Relaxed point defects in Zn2AlO2N (Pca21)

Each is one defect in a periodic cell, named by the atoms that it adds and removes. Nearby atoms may have rearranged, and its site needn't be the most stable one. Unless it was free, the lattice is the bulk crystal's, which may come from another functional.

One interstitial N atom (Al16N17O32Zn32, charge -3), loosely relaxed in r2SCAN+rVV10:
97
Lattice="-10.9684 0 0 -5.4842 9.5769 0 -5.4842 0 -10.2203" pbc="T T T"
Zn -16.019 3.971 -10.217
Zn -18.792 5.626 -10.193
Zn -10.546 7.36 -10.199
Al -18.718 8.887 -10.212
Zn -10.636 3.958 -10.133
Zn -13.149 5.45 -10.068
N -12.278 3.838 -9.111
N -4.979 0.617 -8.365
N -10.459 0.746 -8.394
N -18.7 8.833 -8.352
N -13.198 8.964 -8.375
O -7.778 2.271 -8.201
O -15.994 3.955 -8.236
O -7.705 5.628 -8.22
O -10.636 7.26 -8.169
O -16.119 7.398 -8.198
O -13.515 5.866 -8.061
Zn -11.436 2.44 -7.888
Zn -13.971 3.969 -7.78
Al -8.726 0.798 -7.695
O -13.444 2.091 -7.671
Zn -5.814 2.247 -7.688
Zn -11.573 5.442 -7.722
Zn -16.774 5.636 -7.668
Zn -8.683 7.242 -7.678
Al -11.493 8.796 -7.674
Al -16.971 8.914 -7.685
Al -14.261 0.592 -7.591
Zn -14.222 7.509 -7.587
Zn -8.408 3.984 -7.5
O -10.264 4.017 -7.42
N -8.795 0.68 -5.82
N -17.021 8.896 -5.807
N -11.569 8.864 -5.803
N -3.365 0.51 -5.727
O -14.108 3.98 -5.679
O -16.789 5.615 -5.693
O -5.836 2.219 -5.646
O -11.461 5.668 -5.618
O -8.617 7.254 -5.633
O -11.385 2.224 -5.548
O -8.423 3.954 -5.48
O -14.141 7.35 -5.545
Zn -13.333 2.197 -5.393
Zn -10.47 3.974 -5.354
Al -10.528 0.748 -5.114
Al -5.052 0.666 -5.101
Zn -7.782 2.193 -5.111
Zn -15.952 3.938 -5.144
Zn -13.298 5.61 -5.066
Zn -7.671 5.648 -5.056
Zn -16.063 7.339 -5.119
Zn -10.582 7.294 -5.125
Al -7.77 8.775 -5.085
Al -13.276 8.854 -5.087
N -4.956 0.627 -3.258
O -10.627 3.985 -3.272
N -10.412 0.681 -3.231
O -5.105 3.977 -3.179
N -13.178 8.913 -3.216
N -7.673 8.856 -3.228
O -13.374 2.259 -3.084
O -7.845 2.259 -3.101
O -7.804 5.643 -3.116
O -16.067 7.339 -3.105
O -10.59 7.294 -3.058
O -13.371 5.595 -3.05
Zn -5.889 2.249 -2.662
Zn -11.416 2.295 -2.682
Zn -8.754 3.986 -2.7
Al -3.214 0.72 -2.596
Zn -11.453 5.575 -2.562
Zn -5.937 5.618 -2.551
Zn -14.141 7.325 -2.557
Al -16.912 8.847 -2.55
Al -8.689 0.773 -2.521
Zn -14.231 3.926 -2.498
Zn -8.636 7.292 -2.5
Al -11.444 8.816 -2.54
O -8.808 4.075 -0.786
N -3.257 0.64 -0.722
O -5.743 2.159 -0.745
O -5.784 5.734 -0.661
N -11.501 8.848 -0.678
N -6.001 8.927 -0.691
N -8.714 0.799 -0.64
O -11.388 2.271 -0.556
O -11.441 5.613 -0.57
O -3.249 3.972 -0.487
O -8.567 7.262 -0.49
O -14.088 7.365 -0.524
Al -4.995 0.714 -0.058
Al -10.485 0.777 -0.009
Zn -2.364 2.255 -0.032
Zn -7.719 2.475 -0.009
Zn -10.519 7.276 -0.009
Al -7.742 8.816 -0.013

One interstitial N atom (Al16N17O32Zn32, charge +2, atomic moments summing to 0.7 μB), loosely relaxed in r2SCAN+rVV10:
97
Lattice="-10.9684 0 0 -5.4842 9.5769 0 -5.4842 0 -10.2203" pbc="T T T"
Zn -13.282 2.281 -10.198
Zn -10.522 3.988 -10.167
Zn -18.721 5.647 -10.17
Zn -13.243 5.628 -10.169
N -15.897 1.253 -8.893
N -18.628 8.88 -8.352
N -13.144 8.888 -8.357
N -10.403 0.683 -8.347
O -7.845 2.268 -8.213
O -16.021 4.029 -8.24
O -10.568 3.964 -8.19
O -13.311 5.611 -8.196
O -7.796 5.606 -8.195
O -10.565 7.247 -8.182
O -16.048 7.32 -8.194
O -13.288 2.274 -8.137
N -4.779 0.404 -8.046
Al -8.676 0.732 -7.66
Zn -14.141 7.303 -7.674
Zn -8.615 7.295 -7.65
Al -16.87 8.831 -7.666
Zn -11.309 2.262 -7.634
Zn -14.16 3.976 -7.606
Zn -8.715 4 -7.641
Zn -11.456 5.564 -7.605
Zn -16.9 5.67 -7.613
Al -11.544 8.579 -7.553
Al -13.873 0.734 -7.49
Zn -6.132 2.681 -7.492
N -8.751 0.687 -5.785
N -16.98 8.894 -5.791
N -11.493 8.872 -5.757
N -14.208 0.695 -5.716
O -8.568 3.972 -5.678
O -16.828 5.588 -5.651
O -11.329 2.278 -5.589
O -5.836 2.27 -5.633
O -14.106 3.991 -5.644
O -11.356 5.622 -5.647
O -14.072 7.311 -5.641
O -8.588 7.303 -5.627
Al -10.488 0.737 -5.093
Al -5 0.735 -5.089
Zn -13.286 2.313 -5.079
Zn -7.819 2.264 -5.076
Zn -10.445 3.998 -5.105
Zn -16.012 7.301 -5.126
Zn -10.511 7.293 -5.055
Al -18.706 8.811 -5.076
Al -13.244 8.833 -5.093
Zn -4.981 3.985 -4.988
Zn -13.225 5.624 -5.042
Zn -7.729 5.614 -5.041
N -10.433 0.704 -3.178
N -4.958 0.696 -3.237
N -13.165 8.882 -3.24
N -7.702 8.882 -3.233
O -13.384 2.294 -3.081
O -7.83 2.291 -3.075
O -10.526 4.045 -3.146
O -13.315 5.607 -3.076
O -7.818 5.615 -3.079
O -16.062 7.299 -3.095
O -10.58 7.321 -3.051
O -5.096 3.982 -3.046
Zn -11.438 2.379 -2.777
Al -3.223 0.74 -2.565
Al -8.642 0.75 -2.603
Al -16.944 8.793 -2.608
Zn -5.888 2.267 -2.521
Zn -14.193 3.991 -2.46
Zn -8.68 3.978 -2.491
Zn -11.44 5.633 -2.498
Zn -5.953 5.627 -2.479
Zn -14.125 7.314 -2.547
Zn -8.645 7.307 -2.528
Al -11.434 8.847 -2.549
O -11.43 2.414 -0.756
N -8.746 0.722 -0.719
N -3.279 0.697 -0.692
N -11.514 8.92 -0.684
N -6.039 8.897 -0.732
Al -10.57 0.869 -0.609
O -5.865 2.284 -0.488
O -8.617 3.975 -0.517
O -3.161 4.014 -0.496
O -11.368 5.639 -0.532
O -5.883 5.639 -0.512
O -14.098 7.337 -0.506
O -8.605 7.32 -0.498
Zn -2.347 2.295 -0.065
Al -5.009 0.752 -0.001
Zn -10.505 3.992 -0.007
Zn -10.554 7.343 -0.02
Zn -5.062 7.35 -0.012
Al -13.242 8.858 -0.015
Al -7.76 8.854 -0.017

One interstitial N atom (Al16N17O32Zn32, charge -2, atomic moments summing to 0.8 μB), loosely relaxed in r2SCAN+rVV10:
97
Lattice="-10.9684 0 0 -5.4842 9.5769 0 -5.4842 0 -10.2203" pbc="T T T"
Zn -10.604 3.944 -10.165
Zn -15.998 3.964 -10.211
Zn -18.77 5.626 -10.194
Zn -10.55 7.346 -10.211
Al -18.718 8.87 -10.219
Zn -13.183 5.528 -10.069
N -12.269 3.835 -9.169
N -4.964 0.642 -8.363
N -10.45 0.725 -8.402
N -18.691 8.85 -8.357
N -13.191 8.954 -8.377
O -7.799 2.277 -8.206
O -15.999 3.96 -8.23
O -7.752 5.617 -8.218
O -10.631 7.27 -8.176
O -16.115 7.37 -8.201
O -13.484 5.84 -8.081
Zn -11.429 2.354 -7.797
Al -8.717 0.786 -7.695
O -13.395 2.127 -7.747
Zn -5.841 2.253 -7.681
Zn -14.023 3.978 -7.74
Zn -11.561 5.517 -7.673
Zn -16.822 5.625 -7.66
Zn -8.675 7.267 -7.677
Al -11.48 8.814 -7.68
Al -16.96 8.89 -7.689
Al -14.239 0.626 -7.601
Zn -14.215 7.49 -7.597
O -10.383 3.976 -7.477
Zn -8.499 3.976 -7.538
N -8.789 0.686 -5.821
N -17.013 8.89 -5.813
N -11.557 8.872 -5.812
N -14.315 0.553 -5.741
O -14.105 3.984 -5.676
O -16.807 5.608 -5.686
O -11.384 2.216 -5.553
O -5.848 2.233 -5.64
O -11.447 5.667 -5.609
O -14.134 7.346 -5.561
O -8.617 7.269 -5.637
O -8.479 3.968 -5.534
Zn -13.33 2.216 -5.301
Zn -10.491 3.968 -5.312
Al -10.52 0.736 -5.112
Al -5.046 0.68 -5.11
Zn -7.8 2.22 -5.114
Zn -15.955 3.944 -5.127
Zn -13.294 5.619 -5.053
Zn -7.695 5.643 -5.059
Zn -16.063 7.33 -5.119
Zn -10.575 7.309 -5.119
Al -18.734 8.79 -5.097
Al -13.268 8.855 -5.096
N -4.947 0.632 -3.265
N -10.409 0.676 -3.232
O -10.609 3.98 -3.238
O -5.098 3.979 -3.159
N -13.176 8.913 -3.224
N -7.67 8.861 -3.237
O -13.364 2.262 -3.098
O -7.848 2.269 -3.097
O -7.813 5.637 -3.113
O -16.068 7.326 -3.096
O -10.587 7.293 -3.062
O -13.36 5.594 -3.049
Zn -5.887 2.244 -2.666
Zn -11.403 2.285 -2.667
Zn -8.74 3.987 -2.656
Al -3.209 0.72 -2.598
Zn -11.447 5.581 -2.558
Zn -14.137 7.327 -2.562
Al -16.91 8.843 -2.555
Al -11.44 8.818 -2.553
Al -8.686 0.77 -2.53
Zn -14.218 3.929 -2.497
Zn -5.945 5.618 -2.548
Zn -8.638 7.301 -2.513
N -3.253 0.65 -0.726
O -5.744 2.161 -0.739
O -8.738 4.069 -0.72
N -11.503 8.847 -0.689
N -5.998 8.918 -0.694
N -8.715 0.781 -0.646
O -11.371 2.275 -0.556
O -11.418 5.599 -0.566
O -5.837 5.704 -0.635
O -3.233 3.973 -0.488
O -14.095 7.349 -0.526
O -8.573 7.279 -0.494
Al -4.991 0.705 -0.067
Al -10.485 0.771 -0.011
Zn -2.349 2.252 -0.035
Zn -7.714 2.406 -0.003
Zn -10.527 7.279 -0.014
Al -7.738 8.828 -0.017

One interstitial Zn atom (Al16N16O32Zn33, charge +2), relaxed in r2SCAN+rVV10:
97
Lattice="-10.9684 0 0 -5.4842 9.5769 0 -5.4842 0 -10.2203" pbc="T T T"
Zn -10.518 3.953 -10.176
Zn -18.752 5.625 -10.161
Zn -13.244 5.633 -10.174
N -10.366 0.561 -8.44
N -4.934 0.735 -8.388
N -18.633 8.932 -8.401
N -13.144 8.865 -8.392
O -16.227 3.983 -8.253
O -10.505 7.419 -8.257
O -13.314 2.337 -8.157
O -7.893 2.265 -8.204
O -13.271 5.556 -8.151
O -7.91 5.6 -8.192
O -16.071 7.262 -8.199
O -10.696 3.963 -8.117
Zn -11.343 2.073 -7.979
Zn -14.413 3.999 -7.811
Zn -11.344 5.832 -7.784
Al -8.669 0.702 -7.705
Al -14.177 0.754 -7.696
Zn -5.958 2.244 -7.682
Zn -14.13 7.315 -7.693
Zn -8.585 7.36 -7.684
Al -16.914 8.793 -7.704
Al -11.42 8.889 -7.709
Zn -8.724 3.941 -7.611
Zn -17.007 5.639 -7.606
Zn -12.233 3.879 -6.613
N -14.266 0.656 -5.834
N -8.773 0.705 -5.841
N -16.999 8.901 -5.842
N -11.51 8.87 -5.841
O -14.024 3.971 -5.724
O -11.405 5.501 -5.703
O -14.108 7.329 -5.666
O -8.608 7.278 -5.653
O -11.375 2.342 -5.645
O -5.843 2.27 -5.646
O -8.568 3.98 -5.65
O -16.809 5.595 -5.644
Al -10.511 0.756 -5.168
Zn -10.548 7.303 -5.155
Al -13.25 8.856 -5.158
Al -5.027 0.718 -5.14
Zn -7.787 2.245 -5.121
Zn -5.007 3.948 -5.056
Zn -16.048 7.339 -5.121
Al -18.729 8.816 -5.148
Zn -13.385 2.146 -4.997
Zn -7.711 5.626 -5.033
Zn -13.316 5.721 -4.974
Zn -10.309 3.975 -4.874
N -10.436 0.697 -3.303
N -4.946 0.679 -3.273
N -13.18 8.894 -3.296
N -7.693 8.88 -3.286
O -13.345 2.271 -3.05
O -7.843 2.282 -3.08
O -5.076 3.971 -3.089
O -13.331 5.594 -3.059
O -7.823 5.592 -3.065
O -16.073 7.305 -3.089
O -10.594 7.289 -3.138
O -10.56 3.982 -2.986
Al -8.703 0.739 -2.604
Al -3.217 0.709 -2.578
Zn -11.389 2.237 -2.563
Zn -5.894 2.247 -2.573
Zn -14.131 7.342 -2.567
Zn -8.649 7.314 -2.573
Al -16.927 8.847 -2.605
Al -11.448 8.824 -2.617
Zn -11.451 5.645 -2.487
Zn -5.94 5.62 -2.493
Zn -14.189 3.956 -2.447
Zn -8.656 3.957 -2.433
N -11.51 8.863 -0.753
N -8.773 0.685 -0.731
N -3.268 0.665 -0.726
N -6.021 8.905 -0.738
O -5.863 2.248 -0.489
O -11.374 2.259 -0.547
O -8.648 3.979 -0.453
O -3.163 3.965 -0.482
O -11.402 5.62 -0.531
O -5.875 5.607 -0.496
O -14.081 7.312 -0.545
O -8.609 7.295 -0.529
Al -4.996 0.677 -0.088
Zn -7.831 2.246 -0.061
Zn -5.043 7.356 -0.091
Al -13.234 8.846 -0.052
Al -10.504 0.746 -0.039
Zn -2.34 2.237 -0.018
Zn -10.58 3.957 -0.02
Zn -10.558 7.312 -0.02
Al -7.743 8.828 -0.042

One interstitial Al atom (Al17N16O32Zn32, charge +3), loosely relaxed in r2SCAN+rVV10:
97
Lattice="-10.9684 0 0 -5.4842 9.5769 0 -5.4842 0 -10.2203" pbc="T T T"
Zn -7.787 2.232 -10.174
Zn -10.423 3.986 -10.106
Zn -13.317 5.518 -10.131
Zn -18.771 5.629 -10.14
Al -15.197 2.655 -9.24
N -10.457 0.696 -8.363
N -15.884 0.832 -8.432
N -18.652 8.876 -8.375
N -13.155 8.922 -8.382
O -13.57 2.325 -8.321
O -7.889 2.289 -8.153
O -15.952 3.835 -8.157
O -13.281 5.639 -8.171
O -7.799 5.557 -8.175
O -16.061 7.286 -8.203
O -10.558 7.362 -8.195
O -10.594 3.997 -8.135
Al -14.155 0.682 -7.658
Al -8.719 0.734 -7.675
Zn -11.365 2.275 -7.663
Zn -16.868 5.558 -7.68
Zn -8.601 7.283 -7.672
Zn -14.118 7.357 -7.681
Al -16.92 8.816 -7.685
Al -11.429 8.879 -7.702
Zn -11.403 5.685 -7.574
Zn -6.073 2.222 -7.469
Zn -8.719 3.976 -7.518
Zn -14.081 4.125 -7.373
N -14.241 0.679 -5.82
N -8.763 0.688 -5.807
N -16.989 8.874 -5.822
N -11.493 8.932 -5.844
O -16.834 5.569 -5.7
O -14.086 7.321 -5.66
O -11.358 2.272 -5.609
O -11.368 5.624 -5.586
O -8.587 7.288 -5.647
O -5.874 2.277 -5.537
O -14.087 3.964 -5.496
O -8.64 3.969 -5.528
Zn -16.034 7.289 -5.157
Zn -10.518 7.363 -5.168
Al -10.497 0.707 -5.147
Al -4.994 0.735 -5.102
Zn -13.305 2.224 -5.082
Zn -7.835 2.237 -5.066
Al -18.717 8.82 -5.133
Al -13.228 8.841 -5.143
Zn -10.534 3.976 -5.048
Zn -5.023 3.984 -4.992
Zn -7.716 5.631 -5.048
Zn -13.258 5.672 -5.038
N -10.42 0.642 -3.258
N -4.91 0.684 -3.251
N -13.153 8.871 -3.27
N -7.687 8.876 -3.272
O -13.385 5.603 -3.088
O -16.077 7.271 -3.115
O -10.548 7.369 -3.129
O -7.823 2.24 -2.99
O -13.318 2.261 -3.042
O -5.082 3.997 -3.042
O -7.826 5.59 -3.043
O -10.601 3.997 -2.934
Zn -11.411 2.188 -2.737
Zn -11.54 5.81 -2.673
Al -8.69 0.685 -2.588
Al -3.19 0.711 -2.557
Zn -5.812 2.266 -2.61
Zn -8.629 3.935 -2.631
Zn -14.155 7.329 -2.567
Zn -8.635 7.317 -2.556
Al -16.935 8.776 -2.614
Al -11.424 8.865 -2.577
Zn -14.178 3.951 -2.471
Zn -5.941 5.624 -2.451
Zn -10.712 4.121 -0.852
N -8.772 0.654 -0.699
N -3.227 0.666 -0.689
N -6.047 8.783 -0.74
N -11.506 8.928 -0.709
O -11.476 5.777 -0.641
O -5.724 2.296 -0.546
O -3.074 3.942 -0.503
O -5.956 5.525 -0.482
O -8.616 7.239 -0.512
O -14.127 7.301 -0.526
Zn -7.566 2.114 -0.283
O -11.149 2.29 -0.323
O -8.819 3.761 -0.303
Al -10.523 0.555 -0.108
Al -4.961 0.725 -0.016
Zn -5.092 7.223 -0.002
Zn -10.54 7.37 -0.005
Al -13.229 8.795 -0.016
Al -7.765 8.781 -0.021

O in place of one Zn atom (Al16N16O33Zn31, charge +2), loosely relaxed in r2SCAN+rVV10:
96
Lattice="-10.9684 0 0 -5.4842 9.5769 0 -5.4842 0 -10.2203" pbc="T T T"
Al -15.99 0.759 -10.213
Zn -13.313 2.283 -10.206
Zn -15.986 4.028 -10.17
Zn -10.531 3.986 -10.174
Zn -18.752 5.571 -10.162
Zn -13.315 5.633 -10.175
Zn -10.643 7.293 -10.194
Al -13.21 8.83 -10.206
Al -10.346 0.947 -10.122
Al -18.986 8.79 -10.146
N -18.63 8.889 -8.367
N -10.431 0.691 -8.33
N -4.928 0.673 -8.332
N -13.144 8.888 -8.322
O -13.316 2.279 -8.19
O -7.849 2.259 -8.204
O -10.564 3.946 -8.214
O -16.055 3.979 -8.208
O -13.322 5.596 -8.205
O -7.834 5.581 -8.204
O -10.57 7.312 -8.131
O -16.086 7.319 -8.031
Al -8.667 0.733 -7.659
Al -14.159 0.77 -7.669
Zn -5.897 2.283 -7.7
Zn -11.454 5.583 -7.663
Zn -14.159 7.301 -7.724
Zn -8.605 7.278 -7.67
Zn -11.399 2.283 -7.62
Zn -8.695 3.949 -7.604
Zn -14.19 3.969 -7.605
Zn -16.916 5.621 -7.629
Al -16.908 8.838 -7.616
Al -11.423 8.836 -7.615
N -14.211 0.697 -5.819
N -8.776 0.706 -5.804
N -16.991 8.918 -5.774
O -5.869 2.298 -5.663
O -11.384 5.557 -5.69
O -8.553 7.309 -5.662
O -11.343 2.275 -5.617
O -14.111 3.958 -5.637
O -8.622 3.976 -5.643
O -16.851 5.599 -5.646
O -14.106 7.291 -5.649
N -11.489 8.88 -5.649
Zn -10.466 7.189 -5.272
Al -4.96 0.832 -5.184
Al -13.329 8.824 -5.166
Al -10.504 0.755 -5.093
Zn -13.271 2.277 -5.091
Zn -7.808 2.277 -5.115
Zn -13.251 5.608 -5.077
Zn -16.056 7.308 -5.13
Al -18.715 8.846 -5.104
Zn -10.487 3.958 -5.047
Zn -5.013 3.984 -5.047
Zn -7.735 5.6 -5.047
N -4.919 0.732 -3.293
Al -11.403 8.801 -3.32
N -13.204 8.874 -3.261
N -10.423 0.693 -3.231
O -10.563 7.272 -3.17
N -7.692 8.893 -3.244
O -13.323 2.272 -3.054
O -7.846 2.263 -3.074
O -10.573 3.984 -3.086
O -5.097 3.975 -3.073
O -13.323 5.604 -3.106
O -7.839 5.6 -3.089
O -16.085 7.311 -3.074
Al -8.692 0.743 -2.57
Al -3.197 0.738 -2.578
Zn -11.371 2.277 -2.556
Zn -5.918 2.269 -2.581
Zn -14.156 7.286 -2.583
Al -16.923 8.843 -2.562
Zn -14.183 3.968 -2.511
Zn -8.7 3.964 -2.504
Zn -11.445 5.63 -2.518
Zn -5.968 5.622 -2.502
Zn -8.641 7.312 -2.542
N -8.741 0.683 -0.692
N -3.262 0.68 -0.695
N -6.002 8.915 -0.684
O -11.481 5.536 -0.601
O -8.488 7.333 -0.581
O -5.882 2.225 -0.533
O -11.329 2.288 -0.506
O -3.185 3.937 -0.535
O -8.634 3.963 -0.534
O -5.925 5.595 -0.522
O -14.14 7.273 -0.524
N -11.323 8.614 -0.361
O -10.751 7.614 -0.084
Zn -2.274 2.295 -0.011

O in place of one Zn atom (Al16N16O33Zn31, charge -2), loosely relaxed in r2SCAN+rVV10:
96
Lattice="-10.9684 0 0 -5.4842 9.5769 0 -5.4842 0 -10.2203" pbc="T T T"
Al -10.472 0.635 -10.173
Zn -10.516 3.921 -10.156
Zn -15.976 3.961 -10.166
Zn -18.709 5.631 -10.162
Zn -13.273 5.591 -10.178
O -16.299 8.36 -9.911
N -4.936 0.676 -8.384
N -18.677 8.884 -8.405
N -13.165 8.903 -8.39
N -10.407 0.793 -8.31
O -13.329 2.261 -8.185
O -7.821 2.271 -8.183
O -16.037 3.927 -8.18
O -10.572 3.994 -8.179
O -13.283 5.569 -8.192
O -7.848 5.59 -8.175
O -10.591 7.311 -8.208
Al -16.852 8.778 -7.893
Zn -14.104 7.304 -7.75
Al -14.17 0.724 -7.693
Al -8.687 0.745 -7.676
Zn -5.888 2.235 -7.674
Zn -16.921 5.57 -7.654
O -16.001 7.22 -7.674
Zn -8.631 7.317 -7.687
Al -11.439 8.84 -7.704
Zn -11.393 2.289 -7.629
Zn -8.7 3.941 -7.612
Zn -14.174 3.954 -7.604
Zn -11.427 5.633 -7.609
N -17.029 8.962 -5.891
N -14.264 0.692 -5.828
N -8.75 0.688 -5.807
N -11.504 8.892 -5.831
O -8.607 7.31 -5.654
O -11.351 2.304 -5.6
O -5.861 2.263 -5.631
O -14.092 3.968 -5.628
O -8.627 3.963 -5.638
O -16.874 5.534 -5.61
O -11.348 5.609 -5.64
O -14.038 7.299 -5.613
Zn -16.055 7.329 -5.373
Al -10.512 0.733 -5.169
Al -18.71 8.85 -5.163
Al -5.016 0.732 -5.138
Zn -13.293 2.243 -5.114
Zn -7.805 2.258 -5.109
Zn -7.76 5.62 -5.06
Zn -10.543 7.326 -5.124
Al -13.236 8.834 -5.134
Zn -4.999 3.945 -5.027
Zn -10.49 3.977 -5.028
Zn -13.226 5.617 -5.043
N -10.429 0.687 -3.291
N -4.94 0.671 -3.276
N -13.167 8.893 -3.263
N -7.693 8.889 -3.295
O -13.335 2.268 -3.078
O -7.828 2.262 -3.073
O -5.073 3.949 -3.054
O -10.564 3.979 -3.072
O -13.295 5.594 -3.077
O -7.835 5.576 -3.102
O -16.083 7.301 -3.138
O -10.579 7.298 -3.104
Al -8.705 0.734 -2.592
Al -3.208 0.721 -2.581
Zn -11.377 2.255 -2.566
Zn -14.155 7.307 -2.611
Al -16.924 8.827 -2.616
Al -11.425 8.809 -2.608
Zn -5.875 2.227 -2.516
Zn -14.16 3.966 -2.456
Zn -8.691 3.951 -2.48
Zn -5.952 5.625 -2.527
Zn -8.635 7.31 -2.527
Zn -11.406 5.647 -2.397
N -11.681 8.986 -0.772
N -8.809 0.692 -0.729
N -3.285 0.671 -0.723
N -6.017 8.905 -0.738
O -8.372 7.253 -0.621
O -5.838 2.223 -0.495
O -11.366 2.258 -0.531
O -8.601 3.911 -0.514
O -3.16 3.956 -0.492
O -11.438 5.475 -0.518
O -5.872 5.551 -0.548
O -14.156 7.279 -0.549
Zn -5.136 7.294 -0.052
Al -7.775 8.8 -0.053
Al -10.526 0.739 -0.035
Zn -7.777 2.202 -0.007
Zn -2.338 2.24 -0.016
Al -13.358 8.816 -0.032

O in place of one Zn atom (Al16N16O33Zn31, charge +1, atomic moments summing to 0.8 μB), loosely relaxed in r2SCAN+rVV10:
96
Lattice="-10.9684 0 0 -5.4842 9.5769 0 -5.4842 0 -10.2203" pbc="T T T"
Al -15.984 0.747 -10.211
Al -10.367 0.887 -10.152
Zn -13.305 2.266 -10.205
Zn -15.972 4.007 -10.17
Zn -10.521 3.96 -10.171
Zn -18.733 5.572 -10.162
Zn -13.308 5.623 -10.174
Zn -10.632 7.289 -10.205
Al -18.939 8.791 -10.158
Al -13.209 8.818 -10.218
N -18.645 8.896 -8.355
N -10.429 0.695 -8.337
N -4.933 0.675 -8.327
N -13.146 8.893 -8.328
O -13.317 2.272 -8.185
O -7.847 2.265 -8.195
O -16.049 3.971 -8.198
O -10.569 3.952 -8.205
O -13.325 5.594 -8.196
O -7.836 5.585 -8.197
O -10.574 7.312 -8.131
O -16.094 7.333 -8.036
Zn -14.169 7.307 -7.751
Al -8.675 0.738 -7.668
Al -14.165 0.761 -7.664
Zn -5.902 2.28 -7.697
Zn -16.907 5.627 -7.662
Zn -11.455 5.59 -7.664
Zn -8.608 7.285 -7.675
Zn -11.391 2.275 -7.632
Zn -14.185 3.963 -7.605
Zn -8.697 3.952 -7.608
Al -16.916 8.849 -7.625
Al -11.428 8.835 -7.624
N -14.217 0.698 -5.81
N -8.775 0.705 -5.807
N -16.991 8.922 -5.777
O -5.868 2.296 -5.652
O -16.848 5.601 -5.664
O -11.38 5.564 -5.689
O -14.104 7.297 -5.657
O -8.555 7.309 -5.658
N -11.489 8.882 -5.666
O -11.344 2.276 -5.621
O -14.108 3.96 -5.636
O -8.621 3.977 -5.643
Zn -10.468 7.199 -5.255
Al -4.966 0.823 -5.175
Al -13.319 8.826 -5.168
Al -10.503 0.756 -5.096
Zn -13.271 2.276 -5.087
Zn -7.81 2.275 -5.115
Zn -10.489 3.958 -5.05
Zn -5.012 3.989 -5.052
Zn -13.249 5.616 -5.082
Zn -16.054 7.311 -5.139
Al -18.714 8.847 -5.102
Zn -7.73 5.602 -5.049
N -4.916 0.73 -3.283
Al -11.403 8.8 -3.283
N -13.205 8.874 -3.261
N -10.422 0.692 -3.235
O -10.561 7.273 -3.165
N -7.688 8.89 -3.247
O -13.322 2.271 -3.056
O -7.843 2.26 -3.075
O -10.565 3.974 -3.097
O -5.092 3.974 -3.079
O -13.32 5.607 -3.116
O -7.83 5.596 -3.094
O -16.081 7.309 -3.08
Al -8.696 0.743 -2.565
Al -3.188 0.732 -2.565
Zn -5.914 2.272 -2.574
Zn -14.151 7.282 -2.568
Al -16.921 8.841 -2.56
Zn -11.369 2.275 -2.544
Zn -14.175 3.972 -2.502
Zn -8.699 3.966 -2.501
Zn -11.437 5.624 -2.496
Zn -5.964 5.621 -2.492
Zn -8.634 7.31 -2.507
N -8.744 0.678 -0.691
N -3.256 0.677 -0.693
N -5.99 8.91 -0.686
O -11.476 5.482 -0.601
O -8.441 7.312 -0.571
O -5.876 2.219 -0.534
O -11.324 2.269 -0.502
O -8.614 3.947 -0.534
O -3.183 3.936 -0.532
O -5.902 5.578 -0.517
O -14.135 7.271 -0.518
N -11.466 8.761 -0.377
O -10.868 7.737 -0.097
Zn -2.283 2.28 -0.015

O in place of one Zn atom (Al16N16O33Zn31, charge -1, atomic moments summing to 0.7 μB), loosely relaxed in r2SCAN+rVV10:
96
Lattice="-10.9684 0 0 -5.4842 9.5769 0 -5.4842 0 -10.2203" pbc="T T T"
Zn -13.282 2.201 -10.21
Zn -10.529 3.921 -10.165
Zn -15.973 4.005 -10.165
Zn -18.713 5.609 -10.164
Zn -13.322 5.614 -10.177
O -16.359 8.669 -10.164
Al -10.291 0.813 -10.08
N -4.924 0.672 -8.374
N -18.657 8.877 -8.398
N -13.156 8.908 -8.372
N -10.372 0.778 -8.252
O -13.315 2.257 -8.178
O -7.802 2.28 -8.173
O -16.037 3.945 -8.182
O -10.568 3.979 -8.195
O -13.301 5.578 -8.194
O -7.841 5.583 -8.182
O -10.585 7.302 -8.186
O -16.042 7.277 -7.865
Zn -14.14 7.312 -7.761
Al -16.878 8.826 -7.759
Al -14.163 0.723 -7.684
Zn -5.863 2.247 -7.667
Zn -16.905 5.606 -7.663
Zn -8.622 7.297 -7.675
Al -11.431 8.834 -7.691
Al -8.64 0.754 -7.632
Zn -11.388 2.296 -7.61
Zn -8.695 3.947 -7.603
Zn -14.174 3.956 -7.604
Zn -11.443 5.615 -7.622
N -14.25 0.681 -5.82
N -8.744 0.693 -5.779
N -17.014 8.947 -5.842
N -11.499 8.886 -5.815
O -11.361 5.587 -5.657
O -8.59 7.305 -5.651
O -11.346 2.295 -5.595
O -5.85 2.26 -5.621
O -14.097 3.962 -5.631
O -8.621 3.962 -5.631
O -16.859 5.56 -5.629
O -14.069 7.291 -5.642
Zn -16.052 7.323 -5.267
Zn -10.533 7.291 -5.174
Al -13.249 8.816 -5.155
Al -10.501 0.742 -5.137
Al -5.003 0.73 -5.138
Zn -13.292 2.246 -5.115
Zn -7.793 2.265 -5.095
Zn -13.235 5.616 -5.055
Zn -7.748 5.613 -5.056
Al -18.713 8.842 -5.133
Zn -10.487 3.977 -5.022
Zn -5.002 3.957 -5.039
N -10.429 0.683 -3.267
N -4.93 0.661 -3.258
N -13.199 8.867 -3.291
N -7.69 8.887 -3.269
O -10.565 7.269 -3.156
O -7.829 2.25 -3.057
O -13.327 2.271 -3.085
O -5.086 3.948 -3.058
O -10.56 3.978 -3.07
O -13.301 5.593 -3.088
O -7.838 5.58 -3.096
O -16.093 7.295 -3.129
Al -11.438 8.775 -2.762
Al -8.701 0.718 -2.589
Al -3.187 0.731 -2.572
Zn -11.37 2.262 -2.566
Zn -14.164 7.286 -2.596
Al -16.923 8.826 -2.593
Zn -5.886 2.227 -2.549
Zn -14.166 3.964 -2.483
Zn -8.69 3.95 -2.48
Zn -5.965 5.616 -2.512
Zn -8.642 7.307 -2.513
Zn -11.414 5.638 -2.415
N -11.821 8.665 -0.92
N -8.781 0.662 -0.719
N -3.197 0.73 -0.707
N -6.002 8.901 -0.719
O -8.431 7.295 -0.589
O -5.838 2.142 -0.501
O -11.314 2.274 -0.53
O -8.598 3.907 -0.512
O -3.179 3.953 -0.513
O -11.433 5.527 -0.524
O -5.922 5.526 -0.538
O -14.236 7.223 -0.537
Al -10.509 0.74 -0.025
Zn -2.255 2.304 -0.002
Zn -5.195 7.261 -0.017
Al -13.456 8.739 0
Al -7.743 8.815 -0.034
